Relaxed surfaces of DyCoO3 (Pnma)

Miller indices refer to the conventional cell with roughly a = 5.4 Å, b = 7.4 Å, c = 5.1 Å. A slab's termination, or an adsorbate's site, needn't be the most stable one. Unless it was free, the lattice is the bulk crystal's, which may come from another functional.

A (121) slab (12 Co, 12 Dy and 36 O atoms), relaxed in r2SCAN+U:
60
Lattice="7.45 0 0 -0.3807 10.4665 0 0 0 22.8174" pbc="T T F"
O 3.638 1.664 7.839
O -0.116 3.456 7.846
O 3.807 6.86 7.905
O -0.253 8.676 7.878
O 1.886 5.083 8.302
Dy 1.856 2.727 8.608
Dy 5.464 2.681 8.677
O 5.815 0.447 8.817
Co -0.14 10.208 8.845
Co 3.91 0.132 8.862
Co 0.105 4.994 8.866
Co 3.645 5.337 8.908
Dy 1.966 7.749 8.865
O 1.734 9.957 8.888
Dy 5.645 7.591 8.959
O 5.596 5.142 9.151
O 0.207 6.715 9.789
O 4.007 8.896 9.824
O 0.644 1.419 9.912
O 3.47 3.614 9.869
O 3.151 6.331 10.34
O 0.466 4.119 10.421
O 7.024 9.344 10.436
O 3.666 0.915 10.486
O 5.771 2.554 10.873
Dy 5.688 0.144 11.141
Dy 1.81 0.04 11.347
Co 0.184 2.535 11.415
Co 3.911 2.534 11.415
O 5.579 7.235 11.373
Co -0.006 7.77 11.414
Co 3.72 7.768 11.414
Dy 6.009 5.033 11.481
O 1.86 8.303 11.45
Dy 2.131 4.925 11.688
O 2.049 2.514 11.957
O 4.154 4.156 12.343
O 7.351 0.951 12.409
O 0.416 6.196 12.394
O 4.289 9.204 12.49
O 7.176 3.653 12.918
O 4.349 1.454 12.962
O 3.432 6.641 13.004
O -0.217 8.823 13.039
O 1.844 10.394 13.678
O 5.706 5.585 13.932
Dy 1.794 7.945 13.867
Co 3.795 10.198 13.922
Co 0.267 0.076 13.962
O 2.007 4.624 14.011
Co 3.913 4.941 13.966
Co 0.128 5.331 13.982
Dy 5.474 7.793 13.968
Dy 5.967 2.34 14.22
Dy 2.359 2.39 14.152
O 5.556 10.449 14.527
O 3.63 8.677 14.924
O 0.489 1.613 14.981
O 4.188 3.409 14.99
O 0.241 6.863 14.95

A (121) slab (12 Co, 12 Dy and 36 O atoms, net moment 16 μB), relaxed in r2SCAN+U:
60
Lattice="7.45 0 0 -0.3807 10.4665 0 0 0 22.8174" pbc="T T F"
O 3.624 1.675 7.757
O 7.309 3.506 7.783
O 7.08 8.799 7.762
O 3.876 6.847 7.855
O 1.907 5.08 8.138
Dy 1.841 2.761 8.58
Co 3.91 0.116 8.713
Dy 5.445 2.704 8.671
Co 0.097 5.072 8.733
Co -0.156 10.271 8.701
O 5.805 0.487 8.752
Co 3.69 5.31 8.769
O 1.739 9.972 8.793
Dy 2.055 7.758 8.882
Dy 5.673 7.632 8.991
O 5.607 5.163 9.134
O 0.235 6.751 9.67
O 3.988 8.908 9.747
O 0.624 1.421 9.844
O 3.488 3.633 9.782
O 3.135 6.364 10.348
O 0.498 4.09 10.424
O 6.961 9.293 10.44
O 3.639 0.945 10.5
O 5.768 2.569 10.856
Dy 5.66 0.147 11.134
Dy 1.772 0.073 11.317
Co 0.185 2.536 11.415
Co 3.91 2.536 11.413
O 5.585 7.188 11.389
Co -0.005 7.768 11.413
Co 3.72 7.769 11.414
O 1.855 8.35 11.438
Dy 6.05 4.999 11.512
Dy 2.162 4.926 11.691
O 2.052 2.501 11.973
O 4.181 4.127 12.327
O 7.32 0.983 12.408
O 0.48 6.245 12.389
O 4.306 9.175 12.479
O 4.331 1.434 13.048
O 7.196 3.65 12.989
O 3.453 6.63 13.081
O -0.245 8.785 13.16
O 1.831 10.373 13.694
Dy 1.765 7.903 13.837
Dy 5.383 7.783 13.947
O 5.701 5.57 14.035
O 2.017 4.585 14.077
Co 3.911 4.955 14.112
Co 0.144 5.267 14.13
Co 3.748 10.227 14.058
Co -0.106 10.463 14.096
Dy 5.982 2.304 14.247
Dy 2.377 2.367 14.157
O 5.535 10.45 14.69
O 0.514 1.563 15.048
O 3.56 8.69 14.974
O 4.201 3.395 15.068
O 0.361 6.74 15.069

A (121) slab (12 Co, 12 Dy and 36 O atoms, net moment 32 μB), relaxed in r2SCAN+U:
60
Lattice="7.45 0 0 -0.3807 10.4665 0 0 0 22.8174" pbc="T T F"
O 3.646 1.933 6.417
O 7.288 3.515 6.531
O 7.081 8.749 6.496
O 3.884 7.05 6.563
O 1.97 5.008 6.851
Co 3.835 0.281 7.355
Dy 1.875 2.78 7.38
Dy 5.404 2.808 7.425
Co 3.632 5.426 7.421
O 1.802 10.029 7.371
Co -0.279 10.244 7.405
O 5.737 0.54 7.472
Co 0.096 5.055 7.476
Dy 2.087 7.854 7.676
Dy 5.644 7.626 7.77
O 5.573 5.208 7.893
O 0.25 6.75 8.415
O 0.613 1.414 8.602
O 3.468 3.649 8.642
O 4.024 8.885 8.615
O 3.159 6.361 9.053
O 3.597 0.978 9.168
O 0.526 4.105 9.156
O 6.966 9.315 9.171
O 5.771 2.582 9.593
Dy 5.591 0.148 9.869
Dy 1.764 0.096 10.08
O 1.837 8.367 10.114
Co 0.185 2.536 10.158
Co 3.911 2.534 10.159
Dy 6.055 4.974 10.235
O 5.602 7.169 10.197
Co -0.005 7.768 10.156
Co 3.719 7.769 10.156
Dy 2.231 4.921 10.447
O 2.05 2.488 10.725
O 0.473 6.222 11.142
O 7.293 0.967 11.16
O 4.225 4.091 11.15
O 4.279 9.175 11.26
O 4.352 1.418 11.679
O 7.207 3.659 11.717
O 3.416 6.654 11.698
O -0.26 8.786 11.894
O 1.863 10.329 12.418
Dy 1.795 7.913 12.541
Dy 5.353 7.686 12.636
Co 0.275 0.016 12.839
O 2.085 4.53 12.842
Dy 2.417 2.263 12.893
Dy 5.947 2.289 12.938
Co 0.268 5.293 12.909
O 5.637 5.513 12.946
Co 3.807 10.111 12.892
Co 3.986 4.789 12.962
O 5.855 0.058 13.463
O 0.534 1.556 13.785
O 0.363 6.788 13.817
O 3.554 8.493 13.75
O 4.176 3.137 13.901

A (121) slab with H added as an adsorbate (12 Co, 12 Dy, 1 H and 36 O atoms, net moment 31 μB), relaxed in r2SCAN+U with the first 20 atoms held:
61
Lattice="7.45 0 0 -0.3807 10.4665 0 0 0 22.8174" pbc="T T F"
O 3.646 1.933 6.417
O 7.288 3.515 6.531
O 7.081 8.749 6.496
O 3.884 7.05 6.563
O 1.97 5.008 6.851
Co 3.835 0.281 7.355
Dy 1.875 2.78 7.38
Dy 5.404 2.808 7.425
Co 3.632 5.426 7.421
O 1.802 10.029 7.371
Co -0.279 10.244 7.405
O 5.737 0.54 7.472
Co 0.096 5.055 7.476
Dy 2.087 7.854 7.676
Dy 5.644 7.626 7.77
O 5.573 5.208 7.893
O 0.25 6.75 8.415
O 0.613 1.414 8.602
O 3.468 3.649 8.642
O 4.024 8.885 8.615
O 3.149 6.356 9.056
O 3.592 0.986 9.168
O 0.526 4.109 9.159
O 6.964 9.313 9.17
O 5.767 2.577 9.588
Dy 5.589 0.152 9.863
Dy 1.762 0.1 10.076
O 1.837 8.37 10.115
Co 0.181 2.531 10.153
Co 3.909 2.544 10.162
Dy 6.063 4.973 10.23
O 5.6 7.166 10.203
Co -0.007 7.766 10.157
Co 3.72 7.766 10.151
Dy 2.212 4.934 10.479
O 2.047 2.504 10.734
O 7.295 0.957 11.157
O 4.228 4.101 11.167
O 0.47 6.245 11.187
O 4.27 9.178 11.256
O 4.348 1.417 11.677
O 7.182 3.623 11.685
O 3.426 6.651 11.695
O -0.267 8.781 11.896
O 1.868 10.321 12.424
Dy 1.797 7.911 12.512
Dy 5.333 7.682 12.633
Co 0.267 0.003 12.836
Dy 2.419 2.269 12.898
Dy 5.946 2.281 12.933
O 2.099 4.566 12.907
Co 0.181 5.209 12.946
Co 3.798 10.114 12.881
Co 3.966 4.785 12.985
O 5.633 5.515 13.065
O 5.846 0.034 13.463
O 3.537 8.474 13.747
O 0.536 1.54 13.789
O 4.182 3.11 13.918
O 0.353 6.972 13.985
H 0.427 6.899 14.939

A (121) slab with H added as an adsorbate (12 Co, 12 Dy, 1 H and 36 O atoms, net moment 29 μB), relaxed in r2SCAN+U with the first 20 atoms held:
61
Lattice="7.45 0 0 -0.3807 10.4665 0 0 0 22.8174" pbc="T T F"
O 3.646 1.933 6.417
O 7.288 3.515 6.531
O 7.081 8.749 6.496
O 3.884 7.05 6.563
O 1.97 5.008 6.851
Co 3.835 0.281 7.355
Dy 1.875 2.78 7.38
Dy 5.404 2.808 7.425
Co 3.632 5.426 7.421
O 1.802 10.029 7.371
Co -0.279 10.244 7.405
O 5.737 0.54 7.472
Co 0.096 5.055 7.476
Dy 2.087 7.854 7.676
Dy 5.644 7.626 7.77
O 5.573 5.208 7.893
O 0.25 6.75 8.415
O 0.613 1.414 8.602
O 3.468 3.649 8.642
O 4.024 8.885 8.615
O 3.152 6.361 9.051
O 3.593 0.981 9.168
O 0.522 4.1 9.157
O 6.966 9.321 9.175
O 5.77 2.578 9.594
Dy 5.589 0.153 9.868
Dy 1.767 0.093 10.083
Co 3.723 7.766 10.148
O 1.841 8.366 10.122
Co 0.188 2.525 10.155
Co 3.906 2.541 10.16
Dy 6.064 4.97 10.24
O 5.599 7.166 10.198
Co -0.004 7.762 10.154
Dy 2.206 4.934 10.459
O 2.044 2.495 10.729
O 4.213 4.1 11.147
O 7.297 0.95 11.164
O 0.468 6.246 11.151
O 4.278 9.175 11.258
O 4.339 1.425 11.68
O 7.183 3.615 11.71
O 3.434 6.633 11.683
O -0.261 8.758 11.945
O 1.866 10.31 12.438
Dy 1.791 7.85 12.521
Dy 5.336 7.653 12.609
Co 0.268 0.002 12.847
Dy 2.402 2.276 12.895
O 2.066 4.584 12.869
Co 3.961 4.798 12.949
Co 0.17 5.119 12.888
Co 3.791 10.088 12.893
Dy 5.925 2.284 12.954
O 5.676 5.474 12.974
O 5.826 0.05 13.474
O 3.541 8.435 13.74
O 0.526 1.538 13.798
O 4.155 3.141 13.91
O 0.416 6.744 13.954
H 0.579 6.563 14.884

A (121) slab with H added as an adsorbate (12 Co, 12 Dy, 1 H and 36 O atoms, net moment 31 μB), relaxed in r2SCAN+U with the first 20 atoms held:
61
Lattice="7.45 0 0 -0.3807 10.4665 0 0 0 22.8174" pbc="T T F"
O 3.646 1.933 6.417
O 7.288 3.515 6.531
O 7.081 8.749 6.496
O 3.884 7.05 6.563
O 1.97 5.008 6.851
Co 3.835 0.281 7.355
Dy 1.875 2.78 7.38
Dy 5.404 2.808 7.425
Co 3.632 5.426 7.421
O 1.802 10.029 7.371
Co -0.279 10.244 7.405
O 5.737 0.54 7.472
Co 0.096 5.055 7.476
Dy 2.087 7.854 7.676
Dy 5.644 7.626 7.77
O 5.573 5.208 7.893
O 0.25 6.75 8.415
O 0.613 1.414 8.602
O 3.468 3.649 8.642
O 4.024 8.885 8.615
O 0.53 4.107 9.145
O 3.157 6.366 9.056
O 3.584 0.966 9.173
O 6.967 9.323 9.172
O 5.765 2.58 9.597
Dy 5.59 0.146 9.881
Dy 1.732 0.104 10.112
O 1.844 8.382 10.14
Co 0.182 2.543 10.151
Co 3.897 2.528 10.15
Dy 6.056 4.973 10.219
O 5.592 7.162 10.194
Co -0.006 7.767 10.153
Co 3.717 7.774 10.165
Dy 2.22 4.924 10.435
O 2.046 2.493 10.72
O 0.471 6.215 11.134
O 7.306 1.011 11.195
O 4.225 4.08 11.151
O 4.276 9.182 11.289
O 4.314 1.398 11.666
O 7.23 3.677 11.7
O 3.405 6.651 11.712
O -0.264 8.72 11.823
Dy 1.787 7.943 12.544
Dy 5.383 7.649 12.612
O 1.833 10.357 12.572
Dy 2.409 2.261 12.88
Dy 5.892 2.339 12.864
O 2.072 4.552 12.856
Co 3.941 4.821 12.94
Co 0.258 5.307 12.905
Co 3.838 10.111 12.947
Co -0.156 10.421 12.866
O 5.63 5.466 12.954
O 5.853 0.169 13.551
O 0.318 6.817 13.804
O 3.596 8.484 13.769
O 4.136 3.123 13.873
O 0.489 1.862 14.024
H 0.376 1.616 14.948

A (121) slab with H added as an adsorbate (12 Co, 12 Dy, 1 H and 36 O atoms, net moment 29 μB), relaxed in r2SCAN+U with the first 20 atoms held:
61
Lattice="7.45 0 0 -0.3807 10.4665 0 0 0 22.8174" pbc="T T F"
O 3.646 1.933 6.417
O 7.288 3.515 6.531
O 7.081 8.749 6.496
O 3.884 7.05 6.563
O 1.97 5.008 6.851
Co 3.835 0.281 7.355
Dy 1.875 2.78 7.38
Dy 5.404 2.808 7.425
Co 3.632 5.426 7.421
O 1.802 10.029 7.371
Co -0.279 10.244 7.405
O 5.737 0.54 7.472
Co 0.096 5.055 7.476
Dy 2.087 7.854 7.676
Dy 5.644 7.626 7.77
O 5.573 5.208 7.893
O 0.25 6.75 8.415
O 0.613 1.414 8.602
O 3.468 3.649 8.642
O 4.024 8.885 8.615
O 0.534 4.118 9.15
O 3.156 6.359 9.054
O 3.582 0.968 9.172
O 6.965 9.319 9.172
O 5.765 2.583 9.597
Dy 5.591 0.14 9.874
Dy 1.726 0.097 10.123
Co 0.184 2.541 10.145
Co 3.9 2.528 10.144
O 1.84 8.374 10.123
Dy 6.066 4.981 10.226
O 5.599 7.167 10.198
Co -0.003 7.772 10.155
Co 3.715 7.765 10.16
Dy 2.232 4.925 10.448
O 2.052 2.498 10.716
O 0.475 6.221 11.143
O 7.287 1.017 11.172
O 4.239 4.077 11.152
O 4.263 9.17 11.268
O 4.31 1.376 11.668
O 7.237 3.673 11.724
O 3.408 6.649 11.713
O -0.254 8.743 11.87
Dy 1.79 7.941 12.547
O 1.812 10.357 12.49
Dy 5.378 7.691 12.628
Dy 5.939 2.263 12.819
Dy 2.438 2.242 12.864
O 2.096 4.519 12.872
Co 0.276 5.298 12.911
Co 3.843 10.111 12.913
Co -0.089 10.402 12.889
Co 3.98 4.799 12.95
O 5.635 5.507 12.966
O 5.928 0.042 13.432
O 0.374 6.786 13.831
O 3.571 8.517 13.774
O 4.19 3.081 13.851
O 0.527 1.621 13.988
H 0.402 1.403 14.917

A (121) slab with H added as an adsorbate (12 Co, 12 Dy, 1 H and 36 O atoms, net moment 29 μB), relaxed in r2SCAN+U with the first 20 atoms held:
61
Lattice="7.45 0 0 -0.3807 10.4665 0 0 0 22.8174" pbc="T T F"
O 3.646 1.933 6.417
O 7.288 3.515 6.531
O 7.081 8.749 6.496
O 3.884 7.05 6.563
O 1.97 5.008 6.851
Co 3.835 0.281 7.355
Dy 1.875 2.78 7.38
Dy 5.404 2.808 7.425
Co 3.632 5.426 7.421
O 1.802 10.029 7.371
Co -0.279 10.244 7.405
O 5.737 0.54 7.472
Co 0.096 5.055 7.476
Dy 2.087 7.854 7.676
Dy 5.644 7.626 7.77
O 5.573 5.208 7.893
O 0.25 6.75 8.415
O 0.613 1.414 8.602
O 3.468 3.649 8.642
O 4.024 8.885 8.615
O 3.162 6.35 9.054
O 6.954 9.323 9.146
O 3.592 0.973 9.194
O 0.523 4.111 9.158
O 5.76 2.573 9.597
Dy 5.572 0.12 9.89
Dy 1.727 0.105 10.094
Co 0.009 7.78 10.114
O 1.845 8.38 10.075
Co 0.17 2.549 10.162
Co 3.906 2.541 10.169
Dy 6.058 5.004 10.24
O 5.607 7.197 10.189
Co 3.719 7.767 10.152
Dy 2.222 4.93 10.452
O 2.043 2.503 10.742
O 4.221 4.118 11.148
O 0.498 6.253 11.13
O 7.283 0.983 11.172
O 4.186 9.164 11.277
O 4.372 1.439 11.75
O 7.185 3.689 11.697
O 3.427 6.689 11.749
O -0.204 8.794 11.741
Dy 1.806 8.017 12.455
O 1.817 10.39 12.479
Dy 5.44 7.842 12.574
Co 0.243 0.081 12.879
Dy 6.003 2.343 12.936
Dy 2.401 2.355 12.925
O 2.06 4.579 12.851
Co 4.049 4.887 12.937
Co 0.321 5.407 12.924
O 5.692 5.643 12.896
Co 3.748 10.303 12.87
O 5.589 10.287 13.4
O 0.529 1.697 13.824
O 0.402 6.938 13.796
O 4.222 3.268 13.888
O 3.557 8.588 13.914
H 3.564 8.715 14.866

A (121) slab with H added as an adsorbate (12 Co, 12 Dy, 1 H and 36 O atoms, net moment 31 μB), relaxed in r2SCAN+U with the first 20 atoms held:
61
Lattice="7.45 0 0 -0.3807 10.4665 0 0 0 22.8174" pbc="T T F"
O 3.646 1.933 6.417
O 7.288 3.515 6.531
O 7.081 8.749 6.496
O 3.884 7.05 6.563
O 1.97 5.008 6.851
Co 3.835 0.281 7.355
Dy 1.875 2.78 7.38
Dy 5.404 2.808 7.425
Co 3.632 5.426 7.421
O 1.802 10.029 7.371
Co -0.279 10.244 7.405
O 5.737 0.54 7.472
Co 0.096 5.055 7.476
Dy 2.087 7.854 7.676
Dy 5.644 7.626 7.77
O 5.573 5.208 7.893
O 0.25 6.75 8.415
O 0.613 1.414 8.602
O 3.468 3.649 8.642
O 4.024 8.885 8.615
O 0.519 4.115 9.145
O 3.163 6.355 9.068
O 3.596 0.963 9.181
O 6.965 9.319 9.159
O 5.752 2.571 9.598
Dy 5.597 0.143 9.851
Dy 1.749 0.102 10.075
Co 0.173 2.543 10.129
Co 0.004 7.778 10.143
O 1.847 8.381 10.103
Co 3.894 2.53 10.165
O 5.608 7.183 10.203
Co 3.727 7.779 10.159
Dy 6.017 4.974 10.303
Dy 2.2 4.924 10.454
O 2.035 2.498 10.702
O 7.258 0.996 11.162
O 4.18 4.039 11.221
O 0.492 6.26 11.162
O 4.29 9.189 11.264
O 7.244 3.645 11.631
O 3.417 6.674 11.734
O 4.316 1.451 11.762
O -0.244 8.837 11.834
O 1.839 10.371 12.403
Dy 1.812 7.997 12.52
Dy 5.429 7.704 12.633
Co 0.271 0.051 12.819
Dy 2.366 2.357 12.849
O 5.749 5.523 12.846
Dy 6.004 2.355 12.866
O 1.971 4.563 12.935
Co 3.896 5.019 12.945
Co 3.833 10.166 12.88
Co 0.275 5.441 12.978
O 5.905 0.126 13.479
O 3.596 8.575 13.747
O 0.531 1.651 13.752
O 0.32 6.997 13.825
O 4.205 3.121 14.1
H 4.183 3.277 15.047

A (121) slab with H added as an adsorbate (12 Co, 12 Dy, 1 H and 36 O atoms, net moment 29 μB), relaxed in r2SCAN+U with the first 20 atoms held:
61
Lattice="7.45 0 0 -0.3807 10.4665 0 0 0 22.8174" pbc="T T F"
O 3.646 1.933 6.417
O 7.288 3.515 6.531
O 7.081 8.749 6.496
O 3.884 7.05 6.563
O 1.97 5.008 6.851
Co 3.835 0.281 7.355
Dy 1.875 2.78 7.38
Dy 5.404 2.808 7.425
Co 3.632 5.426 7.421
O 1.802 10.029 7.371
Co -0.279 10.244 7.405
O 5.737 0.54 7.472
Co 0.096 5.055 7.476
Dy 2.087 7.854 7.676
Dy 5.644 7.626 7.77
O 5.573 5.208 7.893
O 0.25 6.75 8.415
O 0.613 1.414 8.602
O 3.468 3.649 8.642
O 4.024 8.885 8.615
O 0.531 4.114 9.138
O 3.166 6.362 9.07
O 3.596 0.958 9.183
O 6.969 9.324 9.16
O 5.757 2.572 9.599
Dy 5.595 0.144 9.853
Dy 1.75 0.104 10.084
Co 0.18 2.546 10.124
Co 0.005 7.786 10.144
O 1.853 8.385 10.122
Co 3.895 2.531 10.162
O 5.609 7.19 10.194
Co 3.732 7.781 10.166
Dy 6.014 4.978 10.297
Dy 2.21 4.924 10.449
O 2.035 2.496 10.699
O 7.254 1.004 11.16
O 4.189 4.04 11.196
O 0.504 6.27 11.152
O 4.296 9.189 11.273
O 7.27 3.657 11.625
O 4.303 1.462 11.768
O 3.417 6.657 11.757
O -0.248 8.85 11.84
O 1.826 10.374 12.431
Dy 1.793 7.987 12.538
Dy 5.44 7.681 12.635
O 5.726 5.495 12.743
Co 0.258 0.078 12.822
Dy 2.355 2.38 12.844
Dy 5.985 2.401 12.846
O 1.979 4.595 12.922
Co 3.867 5.048 12.925
Co 0.26 5.421 12.942
Co 3.838 10.162 12.895
O 5.888 0.19 13.491
O 0.514 1.695 13.742
O 0.244 6.983 13.799
O 3.601 8.567 13.751
O 4.192 3.293 14.047
H 4.156 3.467 14.993

A (121) slab with H added as an adsorbate (12 Co, 12 Dy, 1 H and 36 O atoms, net moment 33 μB), relaxed in r2SCAN+U with the first 20 atoms held:
61
Lattice="7.45 0 0 -0.3807 10.4665 0 0 0 22.8174" pbc="T T F"
O 3.646 1.933 6.417
O 7.288 3.515 6.531
O 7.081 8.749 6.496
O 3.884 7.05 6.563
O 1.97 5.008 6.851
Co 3.835 0.281 7.355
Dy 1.875 2.78 7.38
Dy 5.404 2.808 7.425
Co 3.632 5.426 7.421
O 1.802 10.029 7.371
Co -0.279 10.244 7.405
O 5.737 0.54 7.472
Co 0.096 5.055 7.476
Dy 2.087 7.854 7.676
Dy 5.644 7.626 7.77
O 5.573 5.208 7.893
O 0.25 6.75 8.415
O 0.613 1.414 8.602
O 3.468 3.649 8.642
O 4.024 8.885 8.615
O 3.162 6.362 9.062
O 3.59 0.982 9.168
O 0.534 4.105 9.16
O 6.931 9.31 9.16
O 5.77 2.568 9.587
Dy 5.59 0.152 9.863
Dy 1.752 0.093 10.074
O 1.773 8.39 10.107
Co 0.185 2.526 10.158
Co 3.913 2.538 10.164
Dy 6.084 4.972 10.233
O 5.672 7.135 10.219
Co -0.006 7.764 10.162
Co 3.729 7.754 10.159
Dy 2.217 4.921 10.487
O 2.053 2.507 10.74
O 7.293 0.951 11.163
O 4.237 4.096 11.168
O 0.498 6.25 11.212
O 4.273 9.152 11.26
O 4.352 1.405 11.671
O 7.197 3.611 11.695
O 3.441 6.627 11.708
O -0.274 8.781 11.926
O 1.876 10.313 12.422
Dy 1.797 7.901 12.496
Dy 5.359 7.654 12.651
Co -0.104 10.461 12.844
Dy 2.423 2.252 12.902
Dy 5.949 2.265 12.935
O 2.116 4.544 12.908
Co 0.213 5.181 12.948
Co 3.804 10.094 12.89
Co 3.987 4.768 12.987
O 5.647 5.499 13.078
O 5.842 0.032 13.47
O 3.547 8.456 13.744
O 0.537 1.532 13.795
O 4.189 3.095 13.919
O 0.371 6.964 13.983
H 0.519 6.881 14.929

A (121) slab with H added as an adsorbate (12 Co, 12 Dy, 1 H and 36 O atoms, net moment 31 μB), relaxed in r2SCAN+U with the first 20 atoms held:
61
Lattice="7.45 0 0 -0.3807 10.4665 0 0 0 22.8174" pbc="T T F"
O 3.646 1.933 6.417
O 7.288 3.515 6.531
O 7.081 8.749 6.496
O 3.884 7.05 6.563
O 1.97 5.008 6.851
Co 3.835 0.281 7.355
Dy 1.875 2.78 7.38
Dy 5.404 2.808 7.425
Co 3.632 5.426 7.421
O 1.802 10.029 7.371
Co -0.279 10.244 7.405
O 5.737 0.54 7.472
Co 0.096 5.055 7.476
Dy 2.087 7.854 7.676
Dy 5.644 7.626 7.77
O 5.573 5.208 7.893
O 0.25 6.75 8.415
O 0.613 1.414 8.602
O 3.468 3.649 8.642
O 4.024 8.885 8.615
O 3.168 6.363 9.059
O 3.573 0.958 9.194
O 0.527 4.11 9.153
O 6.964 9.321 9.153
O 5.755 2.581 9.59
Dy 5.595 0.155 9.864
Dy 1.69 0.108 10.13
Co 0.018 7.778 10.126
O 1.862 8.388 10.114
Co 0.167 2.542 10.157
Co 3.893 2.527 10.165
Dy 6.049 4.98 10.234
O 5.618 7.184 10.201
Co 3.728 7.77 10.161
Dy 2.225 4.922 10.443
O 2.034 2.479 10.751
O 4.21 4.098 11.142
O 0.501 6.246 11.141
O 7.267 0.994 11.179
O 4.277 9.168 11.29
O 4.351 1.435 11.7
O 7.2 3.681 11.691
O 3.435 6.673 11.722
O -0.175 8.797 11.766
Dy 1.779 7.921 12.501
Dy 5.506 7.724 12.572
O 1.924 10.325 12.611
O 2.051 4.594 12.849
Co 3.793 10.244 12.783
Dy 6.018 2.303 12.939
Co 4.035 4.824 12.945
Co 0.286 5.342 12.911
O 5.687 5.555 12.868
Co 0.282 0.027 12.976
Dy 2.325 2.364 12.953
O 5.427 10.411 13.502
O 0.285 6.9 13.777
O 0.493 1.756 13.874
O 4.184 3.226 13.885
O 3.62 8.356 13.883
H 3.662 8.596 14.813

A (121) slab with H added as an adsorbate (12 Co, 12 Dy, 1 H and 36 O atoms, net moment 31 μB), relaxed in r2SCAN+U with the first 20 atoms held:
61
Lattice="7.45 0 0 -0.3807 10.4665 0 0 0 22.8174" pbc="T T F"
O 3.646 1.933 6.417
O 7.288 3.515 6.531
O 7.081 8.749 6.496
O 3.884 7.05 6.563
O 1.97 5.008 6.851
Co 3.835 0.281 7.355
Dy 1.875 2.78 7.38
Dy 5.404 2.808 7.425
Co 3.632 5.426 7.421
O 1.802 10.029 7.371
Co -0.279 10.244 7.405
O 5.737 0.54 7.472
Co 0.096 5.055 7.476
Dy 2.087 7.854 7.676
Dy 5.644 7.626 7.77
O 5.573 5.208 7.893
O 0.25 6.75 8.415
O 0.613 1.414 8.602
O 3.468 3.649 8.642
O 4.024 8.885 8.615
O 3.162 6.357 9.053
O 6.956 9.325 9.148
O 3.583 0.967 9.196
O 0.524 4.105 9.155
O 5.762 2.575 9.596
Dy 5.568 0.121 9.886
Dy 1.713 0.103 10.102
Co 0.009 7.777 10.116
O 1.85 8.384 10.089
Co 0.17 2.546 10.164
Co 3.907 2.536 10.173
Dy 6.054 4.999 10.225
O 5.607 7.19 10.192
Co 3.721 7.766 10.156
Dy 2.227 4.929 10.442
O 2.039 2.492 10.75
O 4.222 4.113 11.148
O 0.495 6.245 11.127
O 7.277 0.98 11.185
O 4.203 9.157 11.298
O 4.376 1.437 11.717
O 7.192 3.7 11.694
O 3.422 6.679 11.727
O -0.199 8.778 11.733
Dy 1.793 7.979 12.475
Dy 5.468 7.795 12.585
O 1.771 10.375 12.561
Co 0.237 0.083 12.904
Dy 2.367 2.356 12.939
Dy 5.99 2.362 12.933
O 2.067 4.592 12.852
Co 4.02 4.867 12.94
Co 0.296 5.375 12.909
O 5.671 5.593 12.912
Co 3.758 10.264 12.856
O 5.633 10.255 13.475
O 0.495 1.759 13.832
O 0.348 6.913 13.781
O 4.196 3.227 13.894
O 3.575 8.424 13.925
H 3.606 8.561 14.876

A (121) slab with H added as an adsorbate (12 Co, 12 Dy, 1 H and 36 O atoms, net moment 33 μB), relaxed in r2SCAN+U with the first 20 atoms held:
61
Lattice="7.45 0 0 -0.3807 10.4665 0 0 0 22.8174" pbc="T T F"
O 3.646 1.933 6.417
O 7.288 3.515 6.531
O 7.081 8.749 6.496
O 3.884 7.05 6.563
O 1.97 5.008 6.851
Co 3.835 0.281 7.355
Dy 1.875 2.78 7.38
Dy 5.404 2.808 7.425
Co 3.632 5.426 7.421
O 1.802 10.029 7.371
Co -0.279 10.244 7.405
O 5.737 0.54 7.472
Co 0.096 5.055 7.476
Dy 2.087 7.854 7.676
Dy 5.644 7.626 7.77
O 5.573 5.208 7.893
O 0.25 6.75 8.415
O 0.613 1.414 8.602
O 3.468 3.649 8.642
O 4.024 8.885 8.615
O 3.145 6.352 9.056
O 3.592 0.985 9.171
O 0.534 4.12 9.166
O 6.958 9.312 9.169
O 5.826 2.576 9.57
Dy 5.599 0.148 9.856
Dy 1.746 0.108 10.085
Co 3.711 7.768 10.147
O 1.829 8.372 10.1
Co 0.169 2.534 10.169
Co 3.903 2.54 10.181
Dy 6.068 4.969 10.234
O 5.592 7.164 10.2
Co -0.012 7.761 10.155
Dy 2.2 4.938 10.49
O 1.967 2.502 10.776
O 7.263 0.947 11.174
O 4.217 4.104 11.184
O 0.453 6.248 11.192
O 4.256 9.183 11.249
O 4.324 1.398 11.719
O 7.145 3.629 11.726
O 3.414 6.664 11.691
O -0.276 8.763 11.902
O 1.842 10.314 12.404
Dy 1.78 7.91 12.507
Dy 5.319 7.706 12.626
Co -0.118 10.461 12.838
Dy 2.389 2.282 12.918
O 2.103 4.556 12.906
Co 3.782 10.12 12.881
Dy 5.943 2.255 12.962
Co 3.987 4.783 13.008
Co 0.19 5.19 12.961
O 5.619 5.558 13.081
O 5.849 0.001 13.468
O 3.511 8.509 13.75
O 0.524 1.529 13.809
O 4.184 3.118 13.934
O 0.411 6.93 14.006
H 0.568 6.832 14.95
